Relaxed crystal structures

YNb3C3 (P4/mmm), relaxed in r2SCAN:
{"group": "P4/mmm", "cell": {"a": 4.54, "c": 9.387}, "sites": [["Y", "2e", 0, 0.5, 0.5], ["Nb", "2f", 0, 0.5, 0], ["Nb", "2g", 0, 0, 0.2212], ["Nb", "2h", 0.5, 0.5, 0.256], ["C", "1a", 0, 0, 0], ["C", "1d", 0.5, 0.5, 0.5], ["C", "4i", 0, 0.5, 0.2361]]}

YNb3C3 (R3m), relaxed in r2SCAN:
{"group": "R3m", "cell": {"a": 3.248, "c": 31.481}, "sites": [["Nb", "3a", 0, 0, 0], ["C", "3a", 0, 0, 0.7], ["Y", "3a", 0, 0, 0.4217], ["C", "3a", 0, 0, 0.1367], ["Nb", "3a", 0, 0, 0.842], ["C", "3a", 0, 0, 0.5511], ["Nb", "3a", 0, 0, 0.2534]]}

YNb3C3 (C2/m), relaxed in r2SCAN:
{"group": "C2/m", "cell": {"a": 5.611, "b": 9.688, "c": 21.703, "beta": 94.85}, "sites": [["C", "4g", 0, 0.3351, 0], ["Nb", "4i", 0.6628, 0, 0.0634], ["Nb", "8j", 0.6973, 0.321, 0.0597], ["C", "4i", 0.3693, 0, 0.1179], ["C", "8j", 0.3706, 0.3335, 0.1182], ["Nb", "4i", 0.0781, 0, 0.1724], ["Nb", "8j", 0.0447, 0.3207, 0.1765], ["C", "8j", 0.7394, 0.3338, 0.2354], ["Nb", "4i", 0.4015, 0, 0.2965], ["Nb", "8j", 0.4411, 0.3207, 0.2973], ["C", "4i", 0.1137, 0, 0.3524], ["C", "8j", 0.1109, 0.332, 0.3529], ["Y", "4i", 0.8013, 0, 0.4187], ["Y", "8j", 0.802, 0.3342, 0.4238]]}

YNb3C3 (P-31m), relaxed in r2SCAN:
{"group": "P-31m", "cell": {"a": 5.616, "c": 21.184}, "sites": [["Y", "1a", 0, 0, 0], ["Y", "2c", "1/3", "2/3", 0], ["C", "6k", 0.6675, 0, 0.0774], ["Nb", "6k", 0.3142, 0, 0.13], ["C", "2e", 0, 0, 0.1939], ["Nb", "6k", 0.6622, 0, 0.2494], ["C", "4h", "1/3", "2/3", 0.3044], ["Nb", "6k", 0.3587, 0, 0.3686], ["C", "6k", 0.6667, 0, 0.4237], ["Y", "1b", 0, 0, 0.5], ["Y", "2d", "1/3", "2/3", 0.5]]}

YNb3C3 (Pm-3m), relaxed in r2SCAN:
{"group": "Pm-3m", "cell": {"a": 4.59}, "sites": [["Y", "1a", 0, 0, 0], ["Nb", "3c", 0, 0.5, 0.5], ["C", "3d", 0.5, 0, 0]]}

YNb3C3 (P-3m1), relaxed in r2SCAN:
{"group": "P-3m1", "cell": {"a": 3.232, "c": 21.3}, "sites": [["Nb", "2d", "1/3", "2/3", 0.0579], ["C", "2c", 0, 0, 0.1113], ["Nb", "2d", "2/3", "1/3", 0.1744], ["C", "2d", "1/3", "2/3", 0.2327], ["Nb", "2c", 0, 0, 0.2932], ["C", "2d", "2/3", "1/3", 0.3525], ["Y", "2d", "1/3", "2/3", 0.4205]]}

YNb3C3 (Cm), relaxed in r2SCAN:
{"group": "Cm", "cell": {"a": 5.602, "b": 9.749, "c": 10.889, "beta": 100.32}, "sites": [["C", "2a", 0, 0, 0], ["Nb", "2a", 0.354, 0, 0.13], ["Nb", "4b", 0.3797, 0.3447, 0.1186], ["C", "2a", 0.7419, 0, 0.2335], ["C", "4b", 0.7421, 0.3333, 0.2337], ["Nb", "2a", 0.091, 0, 0.3531], ["Nb", "4b", 0.1259, 0.3218, 0.3472], ["C", "4b", 0.4897, 0.3337, 0.471], ["Nb", "2a", 0.8939, 0, 0.5956], ["Nb", "4b", 0.8523, 0.3187, 0.5957], ["C", "2a", 0.2353, 0, 0.7066], ["C", "4b", 0.239, 0.3331, 0.7058], ["Y", "2a", 0.6216, 0, 0.8421], ["Y", "4b", 0.6227, 0.3347, 0.8541]]}

YNb3C3 (C2/m), relaxed in r2SCAN:
{"group": "C2/m", "cell": {"a": 5.62, "b": 9.721, "c": 21.512, "beta": 94.93}, "sites": [["C", "2a", 0, 0, 0], ["C", "4g", 0, 0.3338, 0], ["Nb", "4i", 0.6653, 0, 0.0573], ["Nb", "8j", 0.6925, 0.3432, 0.0545], ["C", "4i", 0.3696, 0, 0.1168], ["Y", "4i", 0.0706, 0, 0.1952], ["Y", "8j", 0.0645, 0.3344, 0.1901], ["C", "4i", 0.755, 0, 0.2641], ["C", "8j", 0.7583, 0.3331, 0.2638], ["Nb", "4i", 0.4705, 0, 0.32], ["Nb", "8j", 0.4263, 0.3197, 0.3185], ["C", "8j", 0.1306, 0.3338, 0.3813], ["Nb", "4i", 0.7907, 0, 0.4456], ["Nb", "8j", 0.8261, 0.3197, 0.4407], ["C", "2d", 0.5, 0, 0.5], ["C", "4h", 0.5, 0.3333, 0.5]]}

YNb3C3 (P1), relaxed in r2SCAN:
{"group": "P1", "cell": {"a": 5.618, "b": 5.605, "c": 10.87, "alpha": 85.11, "beta": 85.18, "gamma": 119.9}, "sites": [["C", "1a", 0, 0, 0], ["Nb", "1a", 0.273, 0.9566, 0.1192], ["Nb", "1a", 0.9573, 0.2668, 0.1297], ["Nb", "1a", 0.65, 0.647, 0.1191], ["C", "1a", 0.59, 0.9187, 0.2337], ["C", "1a", 0.9238, 0.5859, 0.2343], ["C", "1a", 0.2573, 0.252, 0.2338], ["Nb", "1a", 0.884, 0.8534, 0.3539], ["Nb", "1a", 0.2421, 0.571, 0.3478], ["Nb", "1a", 0.5312, 0.2154, 0.3471], ["C", "1a", 0.1788, 0.8393, 0.4713], ["C", "1a", 0.5135, 0.5066, 0.4713], ["Nb", "1a", 0.4433, 0.7709, 0.5959], ["Nb", "1a", 0.8045, 0.4925, 0.5971], ["Nb", "1a", 0.1682, 0.1331, 0.5949], ["C", "1a", 0.7703, 0.7628, 0.7062], ["C", "1a", 0.1044, 0.4302, 0.7061], ["C", "1a", 0.4334, 0.0963, 0.7066], ["Y", "1a", 0.055, 0.7163, 0.8536], ["Y", "1a", 0.7288, 0.0525, 0.8432], ["Y", "1a", 0.3848, 0.3793, 0.8544]]}

YNb3C3 (Cm), relaxed in PBEsol:
{"group": "Cm", "cell": {"a": 5.548, "b": 9.67, "c": 10.775, "beta": 100.37}, "sites": [["C", "2a", 0, 0, 0], ["Y", "2a", 0.427, 0, 0.1232], ["Nb", "4b", 0.4367, 0.344, 0.1393], ["C", "2a", 0.8189, 0, 0.2577], ["C", "4b", 0.7989, 0.3289, 0.2537], ["Nb", "2a", 0.1691, 0, 0.3734], ["Nb", "4b", 0.1865, 0.325, 0.3698], ["C", "4b", 0.5554, 0.3335, 0.4923], ["Nb", "2a", 0.9688, 0, 0.6178], ["Nb", "4b", 0.9156, 0.3172, 0.6178], ["C", "2a", 0.3138, 0, 0.7318], ["C", "4b", 0.3, 0.3394, 0.7287], ["Nb", "2a", 0.6866, 0, 0.8358], ["Y", "4b", 0.6822, 0.3317, 0.8753]]}

YNb3C3 (P1), relaxed in PBEsol:
{"group": "P1", "cell": {"a": 5.556, "b": 5.546, "c": 10.764, "alpha": 85.23, "beta": 85.07, "gamma": 119.93}, "sites": [["C", "1a", 0, 0.965, 0.995], ["Nb", "1a", 0.268, 0.9686, 0.1335], ["Y", "1a", 0.9584, 0.3124, 0.1164], ["Nb", "1a", 0.64, 0.6557, 0.1336], ["C", "1a", 0.5746, 0.9262, 0.2478], ["C", "1a", 0.9145, 0.6129, 0.2514], ["C", "1a", 0.2583, 0.2684, 0.2471], ["Nb", "1a", 0.8764, 0.8838, 0.3683], ["Nb", "1a", 0.2277, 0.5809, 0.3642], ["Nb", "1a", 0.5274, 0.2301, 0.364], ["C", "1a", 0.1701, 0.8571, 0.4869], ["C", "1a", 0.5051, 0.5248, 0.4858], ["Nb", "1a", 0.4419, 0.7937, 0.6098], ["Nb", "1a", 0.7934, 0.5013, 0.6102], ["Nb", "1a", 0.1515, 0.1572, 0.6079], ["C", "1a", 0.7696, 0.7806, 0.7237], ["C", "1a", 0.0931, 0.4553, 0.7247], ["C", "1a", 0.4129, 0.1056, 0.7238], ["Nb", "1a", 0.0533, 0.7565, 0.8404], ["Y", "1a", 0.7123, 0.0644, 0.8596], ["Y", "1a", 0.3807, 0.3971, 0.8679]]}

YNb3C3 (Cm), relaxed in PBEsol:
{"group": "Cm", "cell": {"a": 10.587, "b": 3.19, "c": 5.605, "beta": 97.62}, "sites": [["C", "2a", 0.995, 0, 0.985], ["Y", "2a", 0.1178, 0, 0.3912], ["Nb", "2a", 0.1313, 0.5, 0.9135], ["C", "2a", 0.2527, 0, 0.7689], ["C", "2a", 0.2548, 0.5, 0.2544], ["Nb", "2a", 0.3725, 0, 0.1067], ["Nb", "2a", 0.3606, 0.5, 0.6381]]}

YNb3C3 (P42/mnm), relaxed in r2SCAN:
{"group": "P4_2/mnm", "cell": {"a": 9.506, "c": 4.387}, "sites": [["Y", "4f", 0.1164, 0.1164, 0], ["Nb", "4f", 0.3474, 0.3474, 0], ["Nb", "8i", 0.1048, 0.6249, 0], ["C", "4g", 0.1379, 0.8621, 0], ["C", "8i", 0.1224, 0.377, 0]]}

ScNb3C3 (P42/mnm), relaxed in r2SCAN:
{"group": "P4_2/mnm", "cell": {"a": 9.177, "c": 4.394}, "sites": [["Sc", "4f", 0.1178, 0.1178, 0], ["Nb", "4f", 0.3559, 0.3559, 0], ["Nb", "8i", 0.1075, 0.6287, 0], ["C", "4g", 0.1278, 0.8722, 0], ["C", "8i", 0.1251, 0.3727, 0]]}

ScNb3C3 (P1), relaxed in r2SCAN:
{"group": "P1", "cell": {"a": 5.527, "b": 5.528, "c": 10.55, "alpha": 84.9, "beta": 85.4, "gamma": 119.84}, "sites": [["C", "1a", 0.955, 0, 0.995], ["Sc", "1a", 0.2574, 0.9565, 0.1161], ["Nb", "1a", 0.9211, 0.2643, 0.136], ["Nb", "1a", 0.6108, 0.6419, 0.1258], ["C", "1a", 0.558, 0.9129, 0.2464], ["C", "1a", 0.8864, 0.5775, 0.2448], ["C", "1a", 0.222, 0.25, 0.2452], ["Nb", "1a", 0.8519, 0.8467, 0.3667], ["Nb", "1a", 0.2064, 0.5647, 0.3634], ["Nb", "1a", 0.4936, 0.2062, 0.3624], ["C", "1a", 0.1441, 0.8316, 0.493], ["C", "1a", 0.478, 0.4982, 0.4918], ["Nb", "1a", 0.4055, 0.7599, 0.6229], ["Nb", "1a", 0.7681, 0.4853, 0.6233], ["Nb", "1a", 0.1358, 0.124, 0.6208], ["C", "1a", 0.7313, 0.7565, 0.739], ["C", "1a", 0.0608, 0.4139, 0.7394], ["C", "1a", 0.4027, 0.0843, 0.7406], ["Sc", "1a", 0.0196, 0.7146, 0.8712], ["Nb", "1a", 0.7121, 0.0501, 0.8473], ["Sc", "1a", 0.3448, 0.3684, 0.8719]]}
